Relaxed point defects in Al17P18H3 (Cm)

Each is one defect in a periodic cell, named by the atoms that it adds and removes. Nearby atoms may have rearranged, and its site needn't be the most stable one. Unless it was free, the lattice is the bulk crystal's, which may come from another functional.

One Al vacancy (Al33H6P36, charge +1), loosely relaxed in r2SCAN:
75
Lattice="-10.073 5.8194 -0.0206 -10.073 -5.8194 -0.0206 -3.3319 5.8194 12.7483" pbc="T T T"
Al -6.552 -0.002 0.004
Al -10.061 1.459 -0.008
Al -16.91 1.785 0.005
Al -13.465 3.84 0.024
Al -6.935 3.886 -0.012
Al -13.464 -3.691 0.051
H -9.968 5.86 1.109
P -13.438 -0.038 2.348
P -10.094 1.824 2.336
P -10.047 -1.968 2.369
P -6.666 -0.041 2.387
P -16.782 1.891 2.369
P -3.348 1.945 2.422
P -13.44 3.846 2.383
P -6.746 3.845 2.37
P -10.084 5.798 2.524
Al -7.849 -1.976 3.096
Al -7.842 1.892 3.097
Al -11.197 3.787 3.129
Al -11.184 -3.835 3.183
Al -14.576 -1.948 3.173
Al -11.195 -0.095 3.172
Al -17.872 -0.031 3.194
Al -4.443 -0.015 3.241
Al -14.547 1.895 3.162
P -7.898 2.056 5.486
P -17.981 3.731 5.477
P -11.115 3.849 5.51
P -14.536 5.81 5.549
P -11.23 -0.022 5.579
P -14.51 1.947 5.551
P -4.46 3.88 5.592
P -7.799 5.828 5.587
P -11.183 7.733 5.563
H -7.066 0.982 5.872
H -17.231 4.835 5.913
Al -13.374 3.927 6.244
Al -13.45 7.704 6.313
Al -10.131 -1.954 6.374
Al -13.458 0.008 6.425
Al -16.733 1.92 6.356
Al -10.106 1.893 6.374
Al -6.692 3.904 6.368
Al -10.042 5.802 6.354
H -16.918 5.831 7.498
P -13.323 3.915 8.629
P -16.777 1.984 8.744
P -20.22 3.875 8.737
P -10.004 5.816 8.741
P -13.423 7.734 8.712
P -10.088 1.897 8.751
P -6.715 3.859 8.753
P -13.486 0.042 8.862
P -16.836 5.806 8.903
Al -14.522 5.771 9.428
Al -14.534 2.115 9.495
Al -4.48 3.83 9.534
Al -11.114 3.89 9.542
Al -11.195 7.71 9.537
Al -11.227 -0.004 9.647
Al -7.884 1.978 9.584
Al -18.011 3.841 9.562
Al -7.764 5.835 9.555
P -14.712 3.05 11.818
P -14.719 5.354 11.807
P -18.109 3.88 11.935
P -10.873 3.855 11.913
P -7.592 5.895 11.947
P -11.203 7.631 11.929
P -17.963 7.775 11.932
P -14.632 9.183 11.871
P -21.453 5.798 11.964
H -13.765 10.157 12.431
H -13.538 2.696 12.502
Al -16.931 5.76 12.716

One Al vacancy (Al33H6P36, charge +3), loosely relaxed in r2SCAN:
75
Lattice="-10.073 5.8194 -0.0206 -10.073 -5.8194 -0.0206 -3.3319 5.8194 12.7483" pbc="T T T"
Al -10.11 -1.852 0.034
Al -6.673 0.035 0.031
Al -10.067 1.94 0.032
Al -13.45 3.898 0.027
Al -6.534 -3.467 0.125
Al -13.473 0.016 0.057
Al -3.453 1.905 0.069
H -10.055 5.838 1.116
P -6.686 3.839 2.234
P -10.107 -1.932 2.394
P -13.443 0.002 2.418
P -6.693 -0.02 2.398
P -16.799 1.929 2.356
P -10.099 1.941 2.389
P -3.374 1.898 2.417
P -13.456 3.884 2.387
P -10.08 5.819 2.527
Al -14.523 -1.968 3.147
Al -7.866 -1.931 3.124
Al -17.874 -0.038 3.12
Al -7.847 1.915 3.074
Al -11.231 -3.844 3.206
Al -11.202 0.007 3.207
Al -14.548 1.952 3.19
Al -11.238 3.853 3.202
Al -4.473 -0.012 3.322
P -7.882 2.113 5.447
P -17.987 3.76 5.472
P -4.465 3.873 5.546
P -7.827 5.839 5.528
P -14.547 1.997 5.559
P -11.211 3.924 5.564
P -14.696 5.844 5.617
P -11.213 7.772 5.568
P -11.205 0.035 5.658
H -7.068 1.027 5.857
H -17.245 4.876 5.898
Al -13.514 0.026 6.317
Al -16.773 1.924 6.337
Al -10.079 2.024 6.33
Al -6.686 3.945 6.335
Al -13.477 4.004 6.301
Al -13.473 7.681 6.303
Al -10.106 -1.964 6.35
Al -10.074 5.848 6.35
H -16.696 5.752 7.56
P -13.541 0.032 8.735
Al -11.242 0.046 8.725
P -16.834 1.967 8.728
P -10.059 2.02 8.726
P -20.151 3.879 8.726
P -13.434 3.917 8.701
P -6.728 3.895 8.717
P -13.415 7.756 8.717
P -10.073 5.863 8.755
P -16.783 5.819 8.971
Al -14.591 2.031 9.465
Al -7.841 1.994 9.538
Al -4.491 3.841 9.476
Al -11.223 3.941 9.496
Al -7.836 5.828 9.539
Al -17.96 3.864 9.584
Al -14.483 5.839 9.568
Al -11.209 7.792 9.55
P -14.591 9.576 11.846
P -14.681 2.175 11.854
P -11.224 3.955 11.904
P -7.805 5.799 11.926
P -14.559 5.859 11.949
P -17.884 7.762 11.905
P -18.022 3.852 12.02
P -11.091 7.854 12.001
H -13.991 1.031 12.301
H -13.902 10.73 12.262
P -20.173 3.953 12.703

One Al vacancy (Al33H6P36, charge -1), relaxed in r2SCAN:
75
Lattice="-10.073 5.8194 -0.0206 -10.073 -5.8194 -0.0206 -3.3319 5.8194 12.7483" pbc="T T T"
Al -10.143 -1.811 -0.019
Al -13.301 -0.002 0.024
Al -9.841 2.059 -0.007
Al -13.545 3.743 -0.002
Al -3.557 1.676 0.206
H -10.07 5.845 1.167
P -6.687 3.884 2.2
P -16.809 1.906 2.343
P -10.129 -1.963 2.359
P -13.432 -0.039 2.396
P -6.742 -0.013 2.395
P -10.06 1.948 2.378
P -13.468 3.858 2.377
P -3.42 1.893 2.515
P -10.079 5.811 2.579
Al -7.868 -1.966 3.093
Al -17.813 -0.11 3.129
Al -14.572 1.911 3.149
Al -7.779 2.035 3.082
Al -11.241 -3.863 3.239
Al -14.676 -1.943 3.178
Al -11.187 0.007 3.178
Al -11.235 3.829 3.195
Al -4.527 -0.052 3.317
P -14.538 1.949 5.544
P -7.923 2.084 5.488
P -18.02 3.721 5.469
P -7.858 5.784 5.545
P -11.196 0.008 5.584
P -11.22 3.884 5.577
P -4.453 3.877 5.602
P -14.663 5.825 5.625
P -11.194 7.781 5.618
H -7.164 0.973 5.915
H -17.222 4.799 5.886
Al -16.786 1.858 6.272
Al -13.482 3.964 6.322
Al -13.465 7.687 6.34
Al -13.446 0.008 6.385
Al -10.118 1.956 6.383
Al -20.192 3.896 6.438
Al -6.695 3.903 6.365
Al -10.086 5.814 6.379
H -16.53 5.864 7.507
P -16.83 1.863 8.633
P -13.437 3.9 8.726
P -13.39 7.772 8.737
P -13.45 0.027 8.792
P -10.089 1.93 8.756
P -6.731 3.844 8.753
P -20.138 3.888 8.831
P -10.1 5.806 8.765
P -16.737 5.811 8.911
Al -14.626 1.996 9.455
Al -17.854 3.794 9.481
Al -4.484 3.867 9.517
Al -7.865 5.773 9.544
Al -7.869 1.939 9.577
Al -11.211 3.866 9.568
Al -14.456 5.859 9.61
Al -11.204 0.026 9.656
Al -11.182 7.74 9.683
H -12.572 0.98 11.788
P -15.108 2.535 11.75
P -17.08 3.682 11.759
P -7.917 5.666 11.942
P -17.969 7.615 11.939
P -14.65 9.583 11.889
P -11.234 3.846 11.96
P -21.565 5.879 11.953
P -14.421 6.027 11.979
P -10.98 7.902 11.993
H -14.193 10.859 12.263
Al -10.186 5.85 12.726
Al -20.243 7.655 12.693

One Al vacancy (Al33H6P36, charge -3), loosely relaxed in r2SCAN:
75
Lattice="-10.073 5.8194 -0.0206 -10.073 -5.8194 -0.0206 -3.3319 5.8194 12.7483" pbc="T T T"
Al -3.425 -1.896 -0.005
H -10.086 5.895 1.165
P -10.115 -1.95 2.338
P -16.804 1.922 2.317
P -6.716 3.9 2.263
P -13.456 -0.01 2.359
P -6.732 0.004 2.381
P -10.083 1.937 2.355
P -3.409 1.96 2.362
P -13.461 3.896 2.367
P -10.077 5.829 2.578
Al -7.86 -1.953 3.079
Al -11.214 0.002 3.142
Al -14.572 1.935 3.137
Al -7.8 2.035 3.071
Al -11.274 -3.837 3.188
Al -14.656 -1.937 3.151
Al -17.817 -0.073 3.151
Al -4.487 0.031 3.247
Al -11.23 3.84 3.178
P -14.539 1.96 5.548
P -7.924 2.102 5.486
P -18.016 3.727 5.464
P -11.197 0.012 5.554
P -11.207 3.888 5.57
P -4.453 3.887 5.59
P -14.641 5.826 5.572
P -7.843 5.851 5.579
P -11.216 7.775 5.578
H -7.137 1.014 5.928
H -17.283 4.846 5.887
Al -13.476 3.966 6.334
Al -13.478 7.687 6.327
Al -10.137 -1.937 6.418
Al -13.436 0.011 6.389
Al -16.765 1.915 6.38
Al -10.114 1.952 6.386
Al -6.696 3.939 6.354
Al -10.085 5.833 6.378
H -16.666 5.831 7.541
P -13.441 3.863 8.741
P -6.725 3.884 8.743
P -13.423 7.734 8.721
P -13.421 0.016 8.779
P -10.082 1.932 8.752
P -16.793 1.951 8.754
P -20.151 3.864 8.756
P -10.088 5.814 8.759
P -16.79 5.806 8.95
Al -4.465 3.863 9.499
Al -7.859 1.981 9.591
Al -11.205 3.874 9.573
Al -14.495 5.81 9.607
Al -7.844 5.832 9.571
Al -11.168 -0.009 9.651
Al -14.571 1.953 9.657
Al -17.939 3.84 9.694
Al -11.21 7.742 9.655
H -12.426 0.728 11.947
P -17.884 7.776 11.943
P -14.61 9.528 11.867
P -14.575 1.878 11.98
P -18.087 3.937 11.997
P -11.19 3.854 11.957
P -21.276 5.76 11.955
P -14.546 5.812 11.972
P -7.844 5.873 11.953
P -11.131 7.817 11.971
H -13.918 10.687 12.254
Al -16.807 2.098 12.647
Al -20.162 7.676 12.638
Al -13.487 3.802 12.664
Al -16.82 5.739 12.681
Al -10.131 5.864 12.696
Al -13.31 7.682 12.693

One Al vacancy (Al33H6P36, charge +2, atomic moments summing to 0.3 μB), relaxed in r2SCAN:
75
Lattice="-10.073 5.8194 -0.0206 -10.073 -5.8194 -0.0206 -3.3319 5.8194 12.7483" pbc="T T T"
P -16.834 -1.884 -0.018
Al -10.103 -1.854 -0.011
Al -3.412 -1.939 0.04
Al -13.486 0.024 0.022
Al -6.679 -0.004 0.028
Al -10.065 1.943 0.009
Al -3.449 1.905 0.07
H -10.074 5.855 1.135
P -16.817 1.885 2.236
P -10.113 -1.942 2.349
P -6.683 3.813 2.266
P -13.446 -0.005 2.382
P -6.701 -0.047 2.397
P -10.093 1.944 2.365
P -3.373 1.892 2.423
P -13.468 3.872 2.383
P -10.088 5.812 2.546
Al -7.871 -1.99 3.074
Al -17.867 -0.034 3.115
Al -7.849 1.891 3.087
Al -11.227 -3.836 3.22
Al -14.514 -1.965 3.16
Al -11.2 0.004 3.167
Al -14.585 1.93 3.151
Al -11.247 3.84 3.202
Al -4.48 -0.02 3.319
P -18.007 3.747 5.443
P -14.547 1.983 5.541
P -7.891 2.12 5.462
P -7.827 5.839 5.524
P -11.195 0.05 5.555
P -11.208 3.926 5.565
P -4.443 3.9 5.565
P -14.678 5.857 5.615
P -11.194 7.81 5.59
H -17.217 4.855 5.804
H -7.086 1.031 5.875
Al -13.434 0.044 6.349
Al -16.774 1.928 6.324
Al -10.105 1.994 6.334
Al -13.481 3.998 6.289
Al -6.674 3.952 6.331
Al -10.075 5.86 6.347
Al -13.46 7.7 6.312
Al -10.124 -1.882 6.384
H -16.709 5.72 7.549
P -16.83 1.976 8.717
P -10.049 2.036 8.718
P -13.431 3.921 8.688
P -6.701 3.916 8.712
P -10.069 5.896 8.748
P -13.401 7.78 8.727
P -13.434 0.056 8.782
P -20.185 3.985 8.779
P -16.786 5.822 8.958
Al -11.184 0.158 9.513
Al -14.581 2.017 9.451
Al -7.831 2.018 9.525
Al -4.463 3.89 9.479
Al -11.208 3.96 9.487
Al -14.482 5.848 9.547
Al -7.831 5.839 9.53
Al -17.978 3.864 9.58
Al -11.18 7.839 9.552
P -14.688 2.172 11.838
P -14.606 9.581 11.849
P -11.222 3.948 11.882
P -7.809 5.803 11.923
P -14.564 5.862 11.929
P -17.903 7.762 11.885
P -18.022 3.841 12.019
P -11.081 7.842 12.008
H -13.985 1.037 12.29
H -13.912 10.725 12.287
Al -10.053 2.047 12.631

One Al vacancy (Al33H6P36, charge -2, atomic moments summing to 0.5 μB), loosely relaxed in r2SCAN:
75
Lattice="-10.073 5.8194 -0.0206 -10.073 -5.8194 -0.0206 -3.3319 5.8194 12.7483" pbc="T T T"
Al -3.433 -1.928 0.008
Al -13.504 -0.048 -0.021
Al -6.744 0.022 -0.012
Al -10.016 1.924 -0.016
H -10.087 5.896 1.168
P -6.7 3.903 2.238
P -10.111 -1.942 2.345
P -16.804 1.927 2.325
P -13.457 -0.009 2.38
P -6.722 0.009 2.395
P -10.077 1.949 2.369
P -3.398 1.949 2.39
P -13.46 3.891 2.371
P -10.072 5.832 2.579
Al -7.859 -1.95 3.087
Al -17.812 -0.076 3.144
Al -11.208 0.006 3.148
Al -7.789 2.044 3.075
Al -11.258 -3.835 3.197
Al -14.653 -1.943 3.16
Al -14.574 1.94 3.151
Al -11.231 3.85 3.187
Al -4.479 0.02 3.267
P -7.921 2.102 5.484
P -18.011 3.729 5.467
P -11.198 0.019 5.553
P -14.536 1.963 5.553
P -11.206 3.89 5.573
P -4.453 3.886 5.591
P -14.648 5.827 5.586
P -7.837 5.846 5.568
P -11.21 7.774 5.583
H -7.125 1.015 5.913
H -17.273 4.848 5.888
Al -13.474 3.969 6.333
Al -13.477 7.688 6.319
Al -10.136 -1.93 6.4
Al -13.437 0.012 6.381
Al -16.764 1.91 6.366
Al -10.113 1.954 6.384
Al -6.695 3.937 6.352
Al -10.076 5.829 6.366
H -16.677 5.807 7.55
P -16.793 1.937 8.742
P -20.157 3.879 8.746
P -13.439 3.87 8.74
P -6.728 3.873 8.741
P -10.076 5.808 8.749
P -13.433 7.737 8.718
P -13.431 0.02 8.771
P -10.088 1.935 8.755
P -16.791 5.799 8.961
Al -4.472 3.869 9.489
Al -11.189 0.001 9.639
Al -14.571 1.962 9.635
Al -7.868 1.975 9.589
Al -17.945 3.819 9.644
Al -11.207 3.879 9.567
Al -14.493 5.81 9.605
Al -7.837 5.82 9.563
Al -11.203 7.747 9.57
P -17.914 7.762 11.943
P -11.155 7.752 11.913
P -14.624 9.559 11.861
H -12.464 0.719 11.95
P -14.571 1.92 11.962
P -17.996 3.875 11.974
P -11.196 3.875 11.955
P -21.313 5.763 11.951
P -14.548 5.842 11.976
P -7.827 5.844 11.95
H -13.972 10.736 12.261
Al -16.778 2.014 12.702
Al -13.484 3.834 12.683
Al -20.182 7.68 12.661

One P vacancy (Al34H6P35, charge +1), loosely relaxed in r2SCAN:
75
Lattice="-10.073 5.8194 -0.0206 -10.073 -5.8194 -0.0206 -3.3319 5.8194 12.7483" pbc="T T T"
Al -10.04 -1.913 -0.014
Al -13.425 -0.021 -0.013
Al -6.683 -0.034 -0.014
Al -3.382 1.909 0.026
Al -13.482 3.851 0.006
H -9.952 5.795 1.167
P -16.771 1.908 2.341
P -10.073 -1.965 2.366
P -6.652 -0.062 2.406
P -13.418 -0.021 2.378
P -10.082 1.923 2.388
P -3.344 1.9 2.402
P -13.434 3.857 2.384
P -6.666 3.905 2.37
P -10.058 5.8 2.578
Al -7.784 1.93 2.732
Al -7.837 -1.99 3.13
Al -11.207 -3.857 3.219
Al -14.504 -1.975 3.175
Al -17.853 0.001 3.21
Al -11.185 -0.034 3.16
Al -14.545 1.916 3.177
Al -11.22 3.838 3.2
Al -4.414 -0.018 3.314
P -17.968 3.743 5.497
P -11.174 -0.032 5.559
P -14.494 1.936 5.564
H -7.634 2.588 5.65
P -4.483 3.823 5.575
P -11.173 3.897 5.576
P -14.65 5.816 5.606
P -7.805 5.81 5.594
P -11.179 7.759 5.594
H -17.263 4.904 5.885
Al -6.763 3.8 6.287
Al -13.468 3.964 6.327
Al -13.444 7.654 6.325
Al -13.459 -0.043 6.375
Al -16.722 1.895 6.361
Al -20.161 3.853 6.408
Al -10.041 5.833 6.394
Al -10.427 1.94 6.524
H -16.638 5.831 7.511
P -16.772 1.901 8.733
P -6.728 3.814 8.684
P -13.398 3.858 8.723
P -13.389 7.712 8.724
P -13.406 -0.045 8.766
P -10.069 1.899 8.81
P -20.137 3.862 8.775
P -10.052 5.793 8.773
P -16.752 5.778 8.927
Al -14.525 1.924 9.477
Al -4.481 3.814 9.462
Al -7.803 5.768 9.53
Al -7.816 1.936 9.59
Al -17.906 3.804 9.573
Al -11.183 3.872 9.573
Al -14.463 5.793 9.578
Al -11.171 7.734 9.569
Al -11.183 -0.047 9.681
P -14.623 9.529 11.841
P -14.591 2.075 11.861
P -17.864 3.853 11.949
P -7.784 5.796 11.928
P -17.89 7.735 11.944
P -11.14 3.852 11.957
P -21.36 5.803 11.985
P -14.507 5.813 11.958
P -11.125 7.754 11.976
H -13.891 10.655 12.243
H -13.776 0.987 12.263
Al -20.131 3.963 12.667
Al -20.153 7.654 12.686
Al -13.372 7.718 12.722

One P vacancy (Al34H6P35, charge +3), loosely relaxed in r2SCAN:
75
Lattice="-10.073 5.8194 -0.0206 -10.073 -5.8194 -0.0206 -3.3319 5.8194 12.7483" pbc="T T T"
Al -3.409 -1.961 0.003
Al -13.438 -0.001 -0.01
Al -3.399 1.963 0.004
H -9.908 5.816 1.176
P -10.126 -1.925 2.321
P -16.72 1.892 2.295
P -10.117 1.911 2.326
P -6.648 3.905 2.316
P -13.425 -0.008 2.379
P -3.365 1.954 2.386
P -13.431 3.849 2.364
P -10.048 5.81 2.589
Al -11.22 -3.844 3.222
Al -14.524 -1.927 3.226
Al -17.822 -0.006 3.218
Al -11.215 -0.004 3.225
Al -14.521 1.918 3.225
Al -11.216 3.831 3.22
Al -8.123 -2.482 3.279
Al -8.12 2.468 3.283
Al -3.92 -0.01 3.475
P -18.015 3.701 5.543
P -11.186 0.009 5.58
P -14.505 1.952 5.581
P -7.93 2.135 5.567
P -11.168 3.883 5.6
P -4.443 3.883 5.602
H -17.233 4.865 5.619
P -14.65 5.82 5.597
P -7.809 5.844 5.616
P -11.187 7.765 5.603
H -7.053 1.019 5.665
Al -13.446 3.944 6.337
Al -13.459 7.703 6.333
Al -10.156 -1.921 6.441
Al -13.417 0.003 6.394
Al -16.71 1.902 6.397
Al -10.141 1.925 6.449
Al -6.653 3.952 6.412
Al -10.059 5.827 6.409
H -16.757 5.809 7.499
P -16.78 1.949 8.748
P -13.433 3.884 8.715
P -13.437 7.741 8.711
P -13.41 -0.01 8.77
P -10.081 1.912 8.798
P -20.159 3.898 8.77
P -6.712 3.857 8.763
P -10.063 5.814 8.847
P -16.793 5.809 8.912
Al -14.533 1.941 9.476
Al -11.223 3.834 9.528
Al -4.466 3.866 9.492
Al -14.502 5.814 9.544
Al -7.763 5.814 9.529
Al -11.228 7.801 9.519
Al -7.857 1.965 9.588
Al -17.934 3.843 9.569
Al -11.196 -0.002 9.671
P -14.61 2.086 11.858
P -11.178 3.829 11.931
P -17.888 3.89 11.945
P -14.541 5.833 11.927
Al -10.056 5.831 11.884
P -7.752 5.824 11.932
P -17.888 7.752 11.945
P -11.186 7.834 11.92
P -14.621 9.566 11.855
P -21.392 5.83 11.981
H -13.807 1 12.287
H -13.876 10.671 12.292
Al -20.149 4 12.629
Al -20.143 7.652 12.63
Al -13.41 3.933 12.68
Al -13.407 7.726 12.686

One P vacancy (Al34H6P35, charge -1), relaxed in r2SCAN:
75
Lattice="-10.073 5.8194 -0.0206 -10.073 -5.8194 -0.0206 -3.3319 5.8194 12.7483" pbc="T T T"
Al -3.42 -1.954 0.027
Al -13.458 -0.041 -0.019
Al -3.417 1.926 0.044
Al -6.802 3.917 0.017
Al -6.76 -0.016 0.053
H -9.895 5.869 1.161
P -10.103 -2 2.318
P -16.801 1.861 2.324
P -10.209 1.872 2.284
P -13.51 -0.089 2.37
P -3.413 1.891 2.42
P -13.495 3.867 2.38
P -6.802 0.003 2.461
P -6.85 3.728 2.455
P -10.079 5.789 2.563
Al -7.853 -2.007 3.085
Al -11.255 -0.074 3.138
Al -14.569 1.895 3.15
Al -11.252 -3.876 3.193
Al -14.668 -2.011 3.189
Al -17.856 -0.072 3.205
Al -11.253 3.808 3.158
Al -4.538 -0.033 3.301
Al -8.137 1.824 3.458
P -11.121 0.016 5.512
P -14.477 1.926 5.541
P -17.975 3.733 5.456
P -11.053 3.837 5.521
P -4.516 3.827 5.611
P -14.579 5.756 5.61
P -7.786 5.84 5.602
P -11.194 7.759 5.569
H -17.285 4.912 5.814
Al -9.567 1.962 5.9
Al -13.371 -0.029 6.336
Al -13.335 3.907 6.279
Al -10.045 5.819 6.339
Al -13.457 7.652 6.311
Al -10.112 -1.938 6.35
Al -16.703 1.931 6.351
H -7.819 2.725 6.436
Al -6.719 3.957 6.555
H -16.686 5.837 7.5
P -9.929 1.908 8.524
P -13.323 0.004 8.738
P -16.753 1.952 8.73
P -20.122 3.859 8.714
P -13.333 3.856 8.687
P -10.029 5.806 8.738
P -13.39 7.739 8.718
P -6.633 3.935 8.895
P -16.743 5.825 8.915
Al -14.491 1.943 9.445
Al -11.076 3.797 9.465
Al -4.372 3.893 9.53
Al -14.443 5.781 9.525
Al -11.161 7.739 9.544
Al -11.051 0.04 9.568
Al -7.826 1.996 9.58
Al -17.913 3.848 9.565
Al -7.81 5.853 9.594
P -14.619 2.055 11.836
P -11.122 3.837 11.894
P -21.308 5.8 11.897
P -14.542 5.76 11.903
P -17.883 7.741 11.942
P -11.171 7.742 11.934
P -14.605 9.538 11.883
P -17.928 3.848 11.954
P -7.846 5.819 11.984
H -13.812 0.958 12.223
H -13.824 10.592 12.39
Al -13.362 3.872 12.687
Al -20.152 7.646 12.669
Al -13.41 7.662 12.696

One P vacancy (Al34H6P35, charge -3), loosely relaxed in r2SCAN:
75
Lattice="-10.073 5.8194 -0.0206 -10.073 -5.8194 -0.0206 -3.3319 5.8194 12.7483" pbc="T T T"
Al -10.061 -1.871 -0.014
Al -3.427 -1.943 0.018
Al -13.43 0.014 -0.013
Al -10.028 1.946 0.036
Al -3.416 1.934 0.018
Al -6.739 0.03 0.056
H -10.014 5.815 1.163
P -16.785 1.918 2.332
P -6.646 3.913 2.284
P -10.077 -1.934 2.368
P -13.372 0.004 2.37
P -6.729 0.056 2.443
P -3.369 1.925 2.385
P -9.962 1.971 2.417
P -13.432 3.88 2.372
P -10.069 5.819 2.577
Al -7.808 -1.94 3.111
Al -11.231 -3.836 3.216
Al -14.528 -1.921 3.203
Al -17.831 -0.046 3.194
Al -11.124 0.058 3.208
Al -14.543 1.927 3.152
Al -11.206 3.82 3.228
Al -4.483 -0.011 3.279
Al -7.699 2.101 3.485
P -14.53 1.91 5.544
P -17.971 3.626 5.478
P -11.031 0.132 5.595
P -11.225 3.868 5.588
P -4.503 3.9 5.56
P -7.817 5.546 5.566
P -14.638 5.802 5.571
P -11.208 7.778 5.584
H -17.175 4.712 5.916
Al -7.289 3.019 6.088
Al -13.355 -0.045 6.287
Al -16.783 1.684 6.292
Al -3.457 1.913 6.264
Al -13.47 3.947 6.274
Al -10.06 5.798 6.306
Al -10.114 -1.909 6.357
Al -9.764 2.151 6.431
H -6.383 1.781 6.566
H -16.699 5.943 7.516
P -6.815 3.849 8.623
P -13.444 -0.035 8.717
P -16.816 1.891 8.689
P -20.176 3.889 8.731
P -13.445 3.886 8.698
P -10.097 5.816 8.726
P -13.452 7.748 8.672
P -10.154 1.922 8.819
P -16.819 5.826 8.925
Al -14.559 1.934 9.425
Al -4.599 3.847 9.402
Al -17.934 3.82 9.517
Al -7.841 5.747 9.523
Al -14.517 5.828 9.54
Al -11.223 7.753 9.52
Al -11.231 0.006 9.648
Al -7.908 2.016 9.573
Al -11.216 3.877 9.552
P -14.622 2.117 11.831
P -14.645 9.536 11.811
P -17.866 3.885 11.9
P -7.841 5.824 11.937
P -14.513 5.865 11.937
P -17.911 7.76 11.947
P -11.15 7.792 11.919
P -11.163 3.898 11.953
P -21.358 5.824 11.954
H -13.799 1.037 12.24
H -13.936 10.685 12.208
Al -20.139 3.984 12.66
Al -20.173 7.681 12.676

One P vacancy (Al34H6P35, charge -5), loosely relaxed in r2SCAN:
75
Lattice="-10.073 5.8194 -0.0206 -10.073 -5.8194 -0.0206 -3.3319 5.8194 12.7483" pbc="T T T"
Al -16.777 -1.86 -0.032
Al -10.083 -1.852 0.023
Al -6.727 -0.002 0.012
Al -16.772 1.856 -0.024
Al -10.068 1.877 0.025
Al -3.439 1.97 0.067
Al -13.51 3.852 0.05
Al -13.449 -0.007 0.704
H -9.961 5.824 1.183
P -10.155 -1.877 2.376
P -6.721 -0.021 2.405
P -16.676 1.915 2.354
P -10.126 1.889 2.382
P -3.416 1.975 2.427
P -13.476 3.845 2.408
P -6.622 3.87 2.371
P -10.05 5.825 2.594
Al -14.244 -1.425 2.935
Al -11.868 0.004 2.923
Al -14.235 1.415 2.944
Al -7.883 -2.022 3.027
Al -7.869 1.986 3.048
Al -11.249 -3.805 3.146
Al -17.779 -0.008 3.12
Al -4.441 -0.006 3.249
Al -11.236 3.82 3.154
P -18.003 3.718 5.439
P -11.205 0.017 5.484
P -14.494 1.938 5.492
P -7.916 2.107 5.474
P -4.422 3.914 5.508
P -11.183 3.882 5.571
P -14.619 5.831 5.581
P -7.802 5.831 5.565
P -11.192 7.773 5.566
H -17.247 4.831 5.832
H -7.117 1.008 5.863
Al -16.696 1.916 6.305
Al -3.406 1.911 6.298
Al -13.475 3.932 6.279
Al -6.624 3.921 6.325
Al -10.059 5.827 6.343
Al -10.141 -1.89 6.352
Al -13.408 0.012 6.35
Al -10.129 1.904 6.363
H -16.689 5.817 7.575
P -16.795 1.94 8.708
P -20.14 3.878 8.731
P -13.418 3.89 8.703
P -6.722 3.854 8.726
P -13.421 7.735 8.701
P -13.4 -0.008 8.776
P -10.059 1.929 8.759
P -10.064 5.81 8.753
P -16.774 5.81 8.986
Al -14.544 1.956 9.467
Al -4.473 3.854 9.487
Al -11.192 3.865 9.569
Al -7.812 5.807 9.556
Al -11.195 7.762 9.558
Al -11.152 -0.003 9.656
Al -7.859 1.987 9.687
Al -17.936 3.821 9.653
Al -14.46 5.816 9.654
P -14.636 2.117 11.854
P -7.809 5.82 11.946
P -11.158 7.778 11.946
P -14.63 9.545 11.859
P -17.857 3.921 11.99
P -11.161 3.863 11.958
P -21.302 5.821 11.954
P -14.587 5.841 11.993
P -17.848 7.716 12.006
H -13.821 1.027 12.244
H -13.872 10.655 12.259

One P vacancy (Al34H6P35, charge +2, atomic moments summing to 0.4 μB), loosely relaxed in r2SCAN:
75
Lattice="-10.073 5.8194 -0.0206 -10.073 -5.8194 -0.0206 -3.3319 5.8194 12.7483" pbc="T T T"
Al -13.425 -0.04 0.009
Al -3.384 1.921 0.006
Al -13.474 3.84 -0.002
H -9.925 5.825 1.156
P -16.771 1.885 2.345
P -10.119 1.907 2.35
Al -7.809 1.913 2.322
P -6.672 3.907 2.346
P -10.067 -1.965 2.355
P -13.408 -0.052 2.404
P -6.664 -0.094 2.389
P -3.342 1.917 2.382
P -13.415 3.825 2.371
P -10.061 5.804 2.567
Al -7.842 -2.02 3.12
Al -4.414 -0.031 3.144
Al -11.204 -3.851 3.193
Al -14.535 -1.988 3.18
Al -17.865 -0.017 3.199
Al -11.168 -0.049 3.195
Al -14.544 1.89 3.162
Al -11.2 3.839 3.194
P -17.953 3.735 5.49
P -14.276 5.785 5.48
P -11.092 0.068 5.585
P -14.521 1.897 5.55
P -4.581 3.82 5.595
P -11.146 3.895 5.573
P -7.864 5.809 5.592
P -11.192 7.805 5.574
H -17.246 4.894 5.881
H -8.173 2.546 6.087
Al -10.086 -1.914 6.42
Al -13.415 -0.032 6.374
Al -16.735 1.875 6.375
Al -9.983 2.046 6.441
Al -13.386 3.796 6.379
Al -6.852 3.875 6.439
Al -10.099 5.864 6.404
Al -13.422 7.782 6.396
H -16.756 5.878 7.492
P -16.773 1.908 8.738
P -13.395 3.845 8.738
P -13.389 -0.041 8.756
P -10.05 1.91 8.785
P -6.735 3.822 8.778
P -20.14 3.862 8.773
P -10.066 5.806 8.787
P -13.395 7.723 8.765
P -16.762 5.8 8.909
Al -14.525 1.909 9.48
Al -4.466 3.847 9.489
Al -7.851 1.93 9.648
Al -17.909 3.817 9.561
Al -11.166 3.855 9.566
Al -14.475 5.781 9.558
Al -7.819 5.795 9.553
Al -11.165 7.744 9.598
Al -11.163 -0.024 9.659
P -14.615 9.544 11.848
P -14.591 2.064 11.858
P -11.139 3.833 11.945
P -17.869 3.855 11.932
P -14.524 5.785 11.933
P -7.777 5.795 11.939
P -21.378 5.805 11.963
P -17.892 7.719 11.986
P -11.133 7.743 12.047
H -13.792 0.967 12.263
H -13.862 10.64 12.29
Al -13.369 3.894 12.723
Al -20.124 3.997 12.653
Al -9.998 5.736 12.721
Al -20.164 7.638 12.69
Al -13.427 7.698 12.703
